Relaxed crystal structures

Sb2OS2 (Pnma), relaxed in r2SCAN+D4:
{"group": "Pnma", "cell": {"a": 12.008, "b": 3.625, "c": 10.769}, "sites": [["Sb", "4c", 0.533, 0.25, 0.1918], ["Sb", "4c", 0.621, 0.75, 0.5062], ["S", "4c", 0.6208, 0.75, 0.0693], ["S", "4c", 0.6903, 0.25, 0.3408], ["O", "4c", 0.4761, 0.75, 0.4141]]}

Sb2OS2 (Pmmn), relaxed in r2SCAN+D4:
{"group": "Pmmn", "origin": 2, "cell": {"a": 14.201, "b": 3.644, "c": 4.685}, "sites": [["Sb", "4f", 0.1165, 0.25, 0.268], ["S", "4f", 0.1185, 0.75, 0.9094], ["O", "2a", 0.25, 0.25, 0.3636]]}

Sb2OS2 (C2), relaxed in r2SCAN+rVV10:
{"group": "C2", "cell": {"a": 6.514, "b": 4.044, "c": 8.67, "beta": 102.69}, "sites": [["Sb", "4c", 0.0819, 0, 0.8373], ["O", "2a", 0, 0.6631, 0], ["S", "4c", 0.2106, 0.5906, 0.6642]]}

Sb2OS2 (P21/c), relaxed in r2SCAN+D4:
{"group": "P2_1/c", "cell": {"a": 8.299, "b": 7.739, "c": 7.055, "beta": 78.18}, "sites": [["Sb", "4e", 0.0335, 0.1381, 0.1618], ["Sb", "4e", 0.3851, -0.0587, 0.8049], ["O", "4e", 0.122, 0.0598, 0.8712], ["S", "4e", 0.184, 0.8227, 0.432], ["S", "4e", 0.4122, 0.1979, 0.0188]]}

Sb2OS2 (Pnma), relaxed in r2SCAN+D4:
{"group": "Pnma", "cell": {"a": 12.934, "b": 3.601, "c": 10.349}, "sites": [["Sb", "4c", 0.24, 0.25, 0.4661], ["Sb", "4c", 0.4816, 0.75, 0.6383], ["S", "4c", 0.1199, 0.75, 0.5286], ["S", "4c", 0.3315, 0.25, 0.6783], ["O", "4c", 0.4364, 0.75, 0.4531]]}

Sb2OS2 (Pccn), relaxed in r2SCAN+D4:
{"group": "Pccn", "cell": {"a": 5.818, "b": 14.431, "c": 5.895}, "sites": [["Sb", "8e", 0.073, 0.148, 0.1302], ["S", "8e", 0.0702, 0.0727, 0.7519], ["O", "4c", 0.25, 0.25, -0.0299]]}
